Relaxed structures: Fd-3m PrPt2(111) on P63/mmc Ru(0001)

1 cell of PrPt2(111) on 4 of Ru(0001), with [01-1] along [11-20]; the film is strained by −1.7% and −1.7% in the plane and +1.8% along its normal. The learned potential PET-MAD placed the film on the substrate, for up to three pairs of terminations. DFT then relaxed up to 6 Å on each side of the interface, with the rest of the substrate held and the rest of the film rigid, and the same atoms of each slab alone.

The interface (6 Pr, 12 Pt and 24 Ru atoms), relaxed in r2SCAN+rVV10:
42
Lattice="5.3983 0 0 -2.6992 4.6751 0 0 0 40.32" pbc="T T F"
Ru 0.001 1.557 7.303
Ru 2.7 1.557 7.303
Ru -1.349 3.895 7.303
Ru 1.35 3.895 7.303
Ru 1.35 0.779 9.355
Ru 4.049 0.779 9.355
Ru 0 3.117 9.355
Ru 2.699 3.117 9.355
Ru -0.001 1.557 11.507
Ru 2.699 1.557 11.507
Ru -1.35 3.895 11.507
Ru 1.349 3.895 11.507
Ru 1.342 0.782 13.627
Ru 4.039 0.793 13.648
Ru -0.019 3.116 13.648
Ru 2.696 3.117 13.651
Ru 1.343 3.898 15.732
Ru 0.006 1.553 15.777
Ru 2.688 1.553 15.777
Ru -1.352 3.906 15.777
Ru 4.048 0.738 17.812
Ru 0.033 3.136 17.812
Ru 2.651 3.143 17.809
Ru 1.341 0.782 17.866
Pt 1.355 3.89 20.059
Pr -1.346 2.333 20.433
Pt 1.355 2.329 22.293
Pt -2.691 4.672 22.293
Pt 0.001 4.672 22.289
Pr -1.339 2.33 23.876
Pt 1.357 0.772 24.546
Pr 1.358 3.89 25.088
Pt 0.006 1.554 26.796
Pt 2.707 1.555 26.787
Pt -1.34 3.894 26.796
Pr 1.352 3.89 28.493
Pt 4.05 2.332 29.078
Pr 1.352 0.778 29.634
Pt 4.048 0.775 31.408
Pt 0.021 3.115 31.395
Pt 2.706 3.132 31.403
Pr 1.342 0.773 32.946

The strained slab of Fd-3m PrPt2(111) alone (6 Pr and 12 Pt atoms), relaxed in r2SCAN+rVV10:
18
Lattice="5.3983 0 0 -2.6992 4.6751 0 0 0 26.88" pbc="T T F"
Pt 1.363 3.889 7.046
Pr 4.031 2.347 7.41
Pt 1.362 2.34 9.281
Pt 0.012 4.664 9.275
Pt 2.7 4.67 9.28
Pr -1.334 2.329 10.87
Pt 1.356 0.774 11.501
Pr 1.355 3.894 12.083
Pt 0.007 1.555 13.76
Pt 2.708 1.556 13.751
Pt -1.339 3.895 13.759
Pr 1.353 3.891 15.457
Pt -1.347 2.333 16.042
Pr 1.353 0.779 16.598
Pt 4.049 0.776 18.371
Pt 0.022 3.116 18.359
Pt 2.707 3.133 18.367
Pr 1.343 0.774 19.91

The interface (6 Pr, 12 Pt and 24 Ru atoms), relaxed in r2SCAN+rVV10:
42
Lattice="5.3983 0 0 -2.6992 4.6751 0 0 0 38.4" pbc="T T F"
Ru 0.001 1.557 6.976
Ru 2.7 1.557 6.976
Ru -1.349 3.895 6.976
Ru 1.35 3.895 6.976
Ru 1.35 0.779 9.028
Ru 4.049 0.779 9.028
Ru 0 3.117 9.028
Ru 2.699 3.117 9.028
Ru -0.001 1.557 11.18
Ru 2.699 1.557 11.18
Ru -1.35 3.895 11.18
Ru 1.349 3.895 11.18
Ru 1.342 0.782 13.317
Ru 4.041 0.77 13.31
Ru 0.002 3.126 13.31
Ru 2.679 3.127 13.317
Ru -0.05 1.585 15.408
Ru 2.744 1.581 15.411
Ru -1.349 3.843 15.411
Ru 1.343 3.898 15.462
Ru 1.342 0.782 17.3
Ru 4.054 0.766 17.62
Ru 0.012 3.116 17.62
Ru 2.678 3.127 17.608
Pr 1.359 0.771 19.859
Pt 1.358 3.889 20.003
Pr -1.346 2.333 20.55
Pt 1.348 2.349 22.421
Pt 0.012 4.666 22.42
Pt 2.686 4.666 22.421
Pr 4.047 2.336 24.038
Pt 1.342 0.779 24.678
Pr 1.344 3.898 25.225
Pt -0.007 1.56 26.919
Pt 2.694 1.56 26.91
Pt -1.352 3.9 26.918
Pr 1.34 3.894 28.651
Pt 4.039 2.336 29.155
Pr 1.338 0.779 30.226
Pt 4.038 0.764 31.398
Pt 0.006 3.132 31.396
Pt 2.668 3.131 31.394

The strained slab of Fd-3m PrPt2(111) alone (6 Pr and 12 Pt atoms), relaxed in r2SCAN+rVV10:
18
Lattice="5.3983 0 0 -2.6992 4.6751 0 0 0 25.6" pbc="T T F"
Pr 1.362 0.767 6.936
Pt 1.373 3.878 7.505
Pr 4.046 2.334 8.177
Pt 2.689 0.002 9.767
Pt 5.394 0.002 9.803
Pt 1.341 2.334 9.803
Pr -1.345 2.332 11.521
Pt 1.351 0.772 12.079
Pr 1.349 3.894 12.643
Pt -0.001 1.555 14.336
Pt 2.7 1.556 14.328
Pt -1.347 3.895 14.336
Pr 1.345 3.889 16.069
Pt 4.044 2.331 16.572
Pr 1.343 0.774 17.644
Pt 4.043 0.759 18.815
Pt 0.011 3.127 18.814
Pt 2.673 3.126 18.811

The interface (6 Pr, 12 Pt and 24 Ru atoms), relaxed in r2SCAN+rVV10:
42
Lattice="5.3983 0 0 -2.6992 4.6751 0 0 0 40.32" pbc="T T F"
Ru 0.001 1.557 7.09
Ru 2.7 1.557 7.09
Ru -1.349 3.895 7.09
Ru 1.35 3.895 7.09
Ru 1.35 0.779 9.142
Ru 4.049 0.779 9.142
Ru 0 3.117 9.142
Ru 2.699 3.117 9.142
Ru -0.001 1.557 11.294
Ru 2.699 1.557 11.294
Ru -1.35 3.895 11.294
Ru 1.349 3.895 11.294
Ru 1.334 0.787 13.428
Ru 4.047 0.786 13.425
Ru -0.008 3.112 13.425
Ru 2.69 3.12 13.437
Ru 2.696 1.541 15.544
Ru -1.338 3.905 15.543
Ru 1.327 3.907 15.542
Ru -0.006 1.56 15.565
Ru 2.69 3.121 17.533
Ru 1.338 0.782 17.633
Ru 4.045 0.777 17.636
Ru -0.003 3.119 17.635
Pr 2.724 3.081 20.204
Pt 1.351 0.756 21.904
Pt 4.073 0.755 21.914
Pt 0.012 3.073 21.914
Pr 2.705 3.09 23.517
Pt 0.007 4.649 24.141
Pr 0.011 1.528 24.722
Pt 2.708 1.529 26.398
Pt -1.337 3.865 26.397
Pt 1.36 3.865 26.389
Pr 0.004 1.53 28.088
Pt 2.704 3.09 28.667
Pr 0.007 4.647 29.337
Pt 1.358 2.31 30.932
Pt 4.056 2.308 30.935
Pt 2.709 4.649 30.939
Pr 0.005 4.658 32.929
Pt 0.017 1.551 33.18

The strained slab of Fd-3m PrPt2(111) alone (6 Pr and 12 Pt atoms), relaxed in r2SCAN+rVV10:
18
Lattice="5.3983 0 0 -2.6992 4.6751 0 0 0 26.88" pbc="T T F"
Pr 2.674 3.119 7.046
Pt 1.269 0.662 8.585
Pt 3.994 0.908 8.602
Pt 0.141 3.104 8.586
Pr 2.698 3.116 10.325
Pt -0.004 4.673 10.853
Pr 0.005 1.556 11.44
Pt 2.698 1.556 13.131
Pt -1.347 3.891 13.13
Pt 1.349 3.892 13.122
Pr -0.006 1.557 14.822
Pt 2.694 3.116 15.401
Pr -0.004 4.673 16.07
Pt 5.397 0 17.673
Pt 1.347 2.337 17.665
Pt 4.045 2.334 17.668
Pr 2.694 0.01 19.662
Pt 0.006 1.577 19.913
